Relaxed structures: Sb(0001) on NaTaO3(010) (orthorhombic perovskite structure)

The metal film is strained to fit the substrate, and the learned potential PET-MAD placed it. DFT then relaxed the substrate's upper half and the film's two nearest planes, with the rest of the film rigid.

The substrate's slab alone (40 Na, 120 O and 40 Ta atoms), relaxed in r2SCAN+rVV10:
200
Lattice="5.4348 5.5038 0 -16.3044 11.0076 0 0 0 38.8051" pbc="T T F"
Na -1.484 3.98 5.5
Na -12.353 9.484 5.5
Na -6.918 9.484 5.5
Na -1.484 9.484 5.5
Na -12.353 14.988 5.5
O 0.294 2.871 5.948
O -3.243 5.152 5.887
O 2.192 5.152 5.887
O -10.575 8.375 5.948
O -5.14 8.375 5.948
O 0.295 8.375 5.948
O -14.113 10.656 5.887
O -8.678 10.656 5.887
O -3.243 10.656 5.887
O -10.575 13.879 5.948
Na -1.618 1.205 6.636
Na -7.053 6.709 6.636
Na -1.618 6.709 6.636
Na -12.488 12.213 6.636
Na -7.053 12.213 6.636
Ta -4.192 4.029 6.962
Ta 1.242 4.029 6.962
Ta -9.627 9.533 6.962
Ta -4.192 9.533 6.962
Ta -9.627 15.036 6.962
O -2.585 2.97 7.484
O 2.85 2.97 7.484
O -5.636 5.275 7.498
O -0.201 5.275 7.498
O -8.02 8.474 7.484
O -2.585 8.474 7.484
O -11.071 10.779 7.498
O -5.636 10.779 7.498
O -8.02 13.977 7.484
O -11.071 16.283 7.498
O -4.291 3.884 9.1
O 1.143 3.884 9.1
O -9.726 9.388 9.1
O -4.291 9.388 9.1
O -9.726 14.891 9.1
O -9.244 6.637 9.268
O -3.81 6.637 9.268
O 1.625 6.637 9.268
O -14.679 12.141 9.268
O -9.244 12.141 9.268
Ta 0.058 0.085 9.435
Ta -5.377 5.589 9.435
Ta 0.058 5.589 9.435
Ta -10.811 11.093 9.435
Ta -5.377 11.093 9.435
Ta -2.64 2.81 9.454
Ta -8.075 8.314 9.454
Ta -2.64 8.314 9.454
Ta -13.51 13.818 9.454
Ta -8.075 13.818 9.454
O -1.131 1.579 9.598
O -6.566 7.083 9.598
O -1.131 7.083 9.598
O -12.001 12.587 9.598
O -6.566 12.587 9.598
O -1.525 4.309 9.819
O 3.91 4.309 9.819
O -12.395 9.813 9.819
O -6.96 9.813 9.819
O -1.525 9.813 9.819
O -3.115 2.685 11.369
O 2.319 2.685 11.369
Na -0.018 2.945 11.358
O -5.033 5.394 11.372
O 0.402 5.393 11.372
Na -8.126 5.666 11.366
Na -2.691 5.666 11.366
Na 2.743 5.666 11.366
O -8.55 8.188 11.369
O -3.115 8.188 11.369
Na -10.887 8.448 11.358
Na -5.452 8.448 11.358
Na -0.018 8.448 11.358
O -15.903 10.897 11.372
O -10.468 10.897 11.372
O -5.033 10.897 11.372
Na -13.561 11.17 11.366
Na -8.126 11.17 11.366
O -8.55 13.692 11.369
Na -10.887 13.952 11.358
O -1.141 1.59 13.015
O -1.576 4.342 13.015
O 3.858 4.342 13.015
O -6.576 7.094 13.015
O -1.141 7.094 13.015
O -12.446 9.846 13.015
O -7.011 9.846 13.015
O -1.577 9.846 13.015
O -12.011 12.598 13.015
O -6.576 12.598 13.015
Ta 0 0 13.305
Ta -2.717 2.752 13.305
Ta 2.717 2.752 13.305
Ta -5.435 5.504 13.305
Ta 0 5.504 13.305
Ta -8.152 8.256 13.305
Ta -2.717 8.256 13.305
Ta -10.87 11.008 13.305
Ta -5.435 11.008 13.305
Ta -8.152 13.759 13.305
O -4.298 3.906 13.57
O 1.139 3.905 13.576
O -9.291 6.667 13.61
O -3.854 6.664 13.614
O 1.58 6.66 13.619
O -9.74 9.417 13.589
O -4.297 9.412 13.575
O -14.722 12.165 13.613
O -9.294 12.167 13.629
O -9.731 14.914 13.579
Na 0.008 2.603 15.227
O -2.33 2.87 15.231
Na -2.746 5.309 15.247
O -5.814 5.564 15.239
O -0.416 5.555 15.231
O 5.061 5.565 15.242
Na -10.829 8.057 15.247
Na -5.419 8.1 15.232
Na 0.029 8.097 15.228
O -7.766 8.38 15.236
O -2.296 8.376 15.227
O -11.308 11.081 15.244
O -5.826 11.065 15.236
O -13.18 13.881 15.241
O -7.765 13.879 15.25
Na 2.71 5.321 15.258
Na -13.632 10.811 15.256
Na -8.146 10.808 15.258
Na -2.725 10.821 15.254
Na -10.839 13.615 15.253
O -4.251 3.938 16.792
O 1.179 3.945 16.759
O -4.227 9.439 16.763
O -9.683 9.452 16.82
O -9.704 14.947 16.866
O -9.29 6.681 16.99
O -3.827 6.669 17.028
O 1.586 6.658 17.012
O -14.698 12.187 17.036
O -9.317 12.19 17
Ta 0.055 5.443 17.147
Ta -10.811 10.931 17.126
Ta -2.683 2.666 17.167
Ta -5.352 5.452 17.167
Ta -8.088 8.16 17.186
Ta -2.649 8.181 17.163
Ta -5.347 10.925 17.174
Ta -16.225 10.982 17.166
Ta -13.543 13.718 17.179
Ta -8.085 13.65 17.185
O -1.092 1.643 17.309
O -6.519 7.119 17.314
O -1.072 7.127 17.325
O -6.536 12.601 17.35
O -11.959 12.672 17.38
O -1.587 4.361 17.509
O 3.822 4.441 17.497
O -6.974 9.838 17.518
O -12.455 9.861 17.517
O -1.579 9.901 17.505
O -2.924 2.952 19.111
O 2.474 3.086 19.1
O 0.125 5.248 19.108
O -5.3 5.285 19.132
O -8.284 8.42 19.131
O -2.868 8.475 19.086
O -5.219 10.725 19.113
O -10.799 10.886 19.109
O -8.368 13.949 19.134
O -10.814 16.385 19.138
Na -10.545 13.089 19.246
Ta -1.426 4.135 19.644
Ta 3.782 4.479 19.637
Ta -12.361 9.736 19.649
Ta -6.672 9.472 19.677
Ta -1.504 9.773 19.656
Na 0.975 7.078 19.915
Na 1.268 1.486 20.035
Na -3.975 6.848 19.972
Na -9.738 7.012 20.085
O 2.764 5.623 20.595
O -5.617 8.29 20.558
O -0.449 3.012 20.691
O -2.346 5.278 20.706
O -7.933 5.38 20.677
O -0.58 8.643 20.747
O -11.312 8.695 20.695
O -13.357 10.86 20.662
Na -9.523 10.046 20.8
O -11.653 14.38 20.789
O -7.412 10.478 20.952
Na -4.173 4.193 21.083
Na -9.649 15.119 21.124
Na 1.2 4.283 21.273
Na -4.155 9.679 21.401

The substrate's slab alone (40 Na, 120 O and 40 Ta atoms), relaxed in r2SCAN+rVV10:
200
Lattice="5.4348 5.5038 0 -16.3044 11.0076 0 0 0 38.8051" pbc="T T F"
Na -1.484 3.98 5.5
Na -12.353 9.484 5.5
Na -6.918 9.484 5.5
Na -1.484 9.484 5.5
Na -12.353 14.988 5.5
O 0.294 2.871 5.948
O -3.243 5.152 5.887
O 2.192 5.152 5.887
O -10.575 8.375 5.948
O -5.14 8.375 5.948
O 0.295 8.375 5.948
O -14.113 10.656 5.887
O -8.678 10.656 5.887
O -3.243 10.656 5.887
O -10.575 13.879 5.948
Na -1.618 1.205 6.636
Na -7.053 6.709 6.636
Na -1.618 6.709 6.636
Na -12.488 12.213 6.636
Na -7.053 12.213 6.636
Ta -4.192 4.029 6.962
Ta 1.242 4.029 6.962
Ta -9.627 9.533 6.962
Ta -4.192 9.533 6.962
Ta -9.627 15.036 6.962
O -2.585 2.97 7.484
O 2.85 2.97 7.484
O -5.636 5.275 7.498
O -0.201 5.275 7.498
O -8.02 8.474 7.484
O -2.585 8.474 7.484
O -11.071 10.779 7.498
O -5.636 10.779 7.498
O -8.02 13.977 7.484
O -11.071 16.283 7.498
O -4.291 3.884 9.1
O 1.143 3.884 9.1
O -9.726 9.388 9.1
O -4.291 9.388 9.1
O -9.726 14.891 9.1
O -9.244 6.637 9.268
O -3.81 6.637 9.268
O 1.625 6.637 9.268
O -14.679 12.141 9.268
O -9.244 12.141 9.268
Ta 0.058 0.085 9.435
Ta -5.377 5.589 9.435
Ta 0.058 5.589 9.435
Ta -10.811 11.093 9.435
Ta -5.377 11.093 9.435
Ta -2.64 2.81 9.454
Ta -8.075 8.314 9.454
Ta -2.64 8.314 9.454
Ta -13.51 13.818 9.454
Ta -8.075 13.818 9.454
O -1.131 1.579 9.598
O -6.566 7.083 9.598
O -1.131 7.083 9.598
O -12.001 12.587 9.598
O -6.566 12.587 9.598
O -1.525 4.309 9.819
O 3.91 4.309 9.819
O -12.395 9.813 9.819
O -6.96 9.813 9.819
O -1.525 9.813 9.819
O -3.115 2.685 11.369
O 2.319 2.685 11.369
Na -0.018 2.945 11.358
O -5.033 5.394 11.372
O 0.402 5.393 11.372
Na -8.126 5.666 11.366
Na -2.691 5.666 11.366
Na 2.743 5.666 11.366
O -8.55 8.188 11.369
O -3.115 8.188 11.369
Na -10.887 8.448 11.358
Na -5.452 8.448 11.358
Na -0.018 8.448 11.358
O -15.903 10.897 11.372
O -10.468 10.897 11.372
O -5.033 10.897 11.372
Na -13.561 11.17 11.366
Na -8.126 11.17 11.366
O -8.55 13.692 11.369
Na -10.887 13.952 11.358
O -1.141 1.59 13.015
O -1.576 4.342 13.015
O 3.858 4.342 13.015
O -6.576 7.094 13.015
O -1.141 7.094 13.015
O -12.446 9.846 13.015
O -7.011 9.846 13.015
O -1.577 9.846 13.015
O -12.011 12.598 13.015
O -6.576 12.598 13.015
Ta 0 0 13.305
Ta -2.717 2.752 13.305
Ta 2.717 2.752 13.305
Ta -5.435 5.504 13.305
Ta 0 5.504 13.305
Ta -8.152 8.256 13.305
Ta -2.717 8.256 13.305
Ta -10.87 11.008 13.305
Ta -5.435 11.008 13.305
Ta -8.152 13.759 13.305
O -4.299 3.907 13.576
O 1.136 3.907 13.576
O -9.29 6.663 13.619
O -3.855 6.663 13.619
O 1.58 6.663 13.619
O -9.733 9.411 13.576
O -4.299 9.411 13.576
O -14.725 12.167 13.619
O -9.29 12.167 13.619
O -9.733 14.915 13.576
Na 0.026 2.593 15.24
O -2.318 2.874 15.237
O -5.835 5.564 15.239
O -0.4 5.564 15.239
O 5.035 5.564 15.239
Na -10.844 8.096 15.24
Na -5.409 8.096 15.24
Na 0.026 8.096 15.24
O -7.753 8.377 15.237
O -2.318 8.377 15.237
O -11.269 11.067 15.239
O -5.835 11.067 15.239
Na -10.844 13.6 15.24
O -13.188 13.881 15.237
O -7.753 13.881 15.237
Na -2.734 5.311 15.255
Na 2.701 5.311 15.255
Na -13.603 10.815 15.255
Na -8.169 10.815 15.255
Na -2.734 10.815 15.255
O -4.246 3.948 16.793
O 1.189 3.948 16.793
O -9.68 9.452 16.793
O -4.246 9.452 16.793
O -9.68 14.956 16.793
O -9.286 6.679 17.009
O -3.851 6.679 17.009
O 1.583 6.679 17.009
O -14.721 12.183 17.009
O -9.286 12.183 17.009
Ta -2.66 2.669 17.174
Ta -5.359 5.447 17.156
Ta 0.076 5.447 17.156
Ta -8.095 8.173 17.174
Ta -2.66 8.173 17.174
Ta -10.794 10.951 17.156
Ta -5.359 10.951 17.156
Ta -13.53 13.677 17.174
Ta -8.095 13.677 17.174
Ta -10.794 16.454 17.156
O -1.094 1.622 17.334
O -6.529 7.126 17.334
O -1.094 7.126 17.334
O -11.963 12.63 17.334
O -6.529 12.63 17.334
O -1.579 4.377 17.511
O 3.856 4.377 17.511
O -12.448 9.881 17.511
O -7.013 9.881 17.511
O -1.579 9.881 17.511
O -2.918 2.98 19.11
O 2.517 2.98 19.11
O -5.311 5.295 19.126
O 0.124 5.295 19.126
O -8.353 8.484 19.11
O -2.918 8.484 19.11
O -10.745 10.799 19.126
O -5.311 10.799 19.126
O -8.353 13.988 19.11
O -10.745 16.303 19.126
Ta -1.483 4.235 19.648
Ta 3.952 4.235 19.648
Ta -12.352 9.739 19.648
Ta -6.918 9.739 19.648
Ta -1.483 9.739 19.648
Na 1.088 1.558 19.97
Na -9.781 7.062 19.97
Na -4.347 7.062 19.97
Na 1.088 7.062 19.97
Na -9.781 12.566 19.97
O -0.531 3.116 20.726
O -7.87 5.391 20.659
O -2.435 5.391 20.659
O 3 5.391 20.659
O -11.4 8.62 20.726
O -5.966 8.62 20.726
O -0.531 8.62 20.726
O -13.305 10.895 20.659
O -7.87 10.894 20.659
O -11.4 14.124 20.726
Na -4.212 4.291 21.133
Na 1.223 4.291 21.133
Na -9.646 9.794 21.133
Na -4.212 9.794 21.133
Na -9.646 15.298 21.133

The strained film alone (54 Sb atoms), relaxed in r2SCAN+rVV10:
54
Lattice="5.4348 5.5038 0 -16.3044 11.0076 0 0 0 38.8051" pbc="T T F"
Sb -4.457 3.376 23.259
Sb -0.23 4.6 23.259
Sb 3.997 5.823 23.259
Sb -7.476 6.434 23.259
Sb -3.249 7.657 23.259
Sb -10.496 9.492 23.259
Sb -6.269 10.715 23.259
Sb -13.515 12.549 23.259
Sb -9.288 13.772 23.259
Sb -2.024 2.772 24.753
Sb 2.203 3.995 24.753
Sb -5.043 5.83 24.753
Sb -0.816 7.053 24.753
Sb -8.063 8.887 24.753
Sb -3.836 10.11 24.753
Sb -15.309 10.722 24.753
Sb -11.082 11.945 24.753
Sb -6.855 13.168 24.753
Sb 0.461 2.196 27.04
Sb -2.558 5.253 27.04
Sb 1.669 6.477 27.04
Sb -9.805 7.088 27.04
Sb -5.578 8.311 27.04
Sb -1.351 9.534 27.04
Sb -12.824 10.146 27.04
Sb -8.597 11.369 27.04
Sb -11.616 14.426 27.04
Sb -4.37 3.419 28.551
Sb -0.143 4.642 28.551
Sb 4.084 5.865 28.551
Sb -7.389 6.477 28.551
Sb -3.162 7.7 28.551
Sb -10.409 9.534 28.551
Sb -6.182 10.757 28.551
Sb -13.428 12.592 28.551
Sb -9.201 13.815 28.551
Sb -1.955 2.807 30.822
Sb 2.272 4.03 30.822
Sb -4.974 5.865 30.822
Sb -0.747 7.088 30.822
Sb -7.993 8.923 30.822
Sb -3.766 10.146 30.822
Sb -15.24 10.757 30.822
Sb -11.013 11.98 30.822
Sb -6.785 13.203 30.822
Sb 0.461 2.196 32.332
Sb -2.558 5.253 32.332
Sb 1.669 6.477 32.332
Sb -9.805 7.088 32.332
Sb -5.578 8.311 32.332
Sb -1.351 9.534 32.332
Sb -12.824 10.146 32.332
Sb -8.597 11.369 32.332
Sb -11.616 14.426 32.332
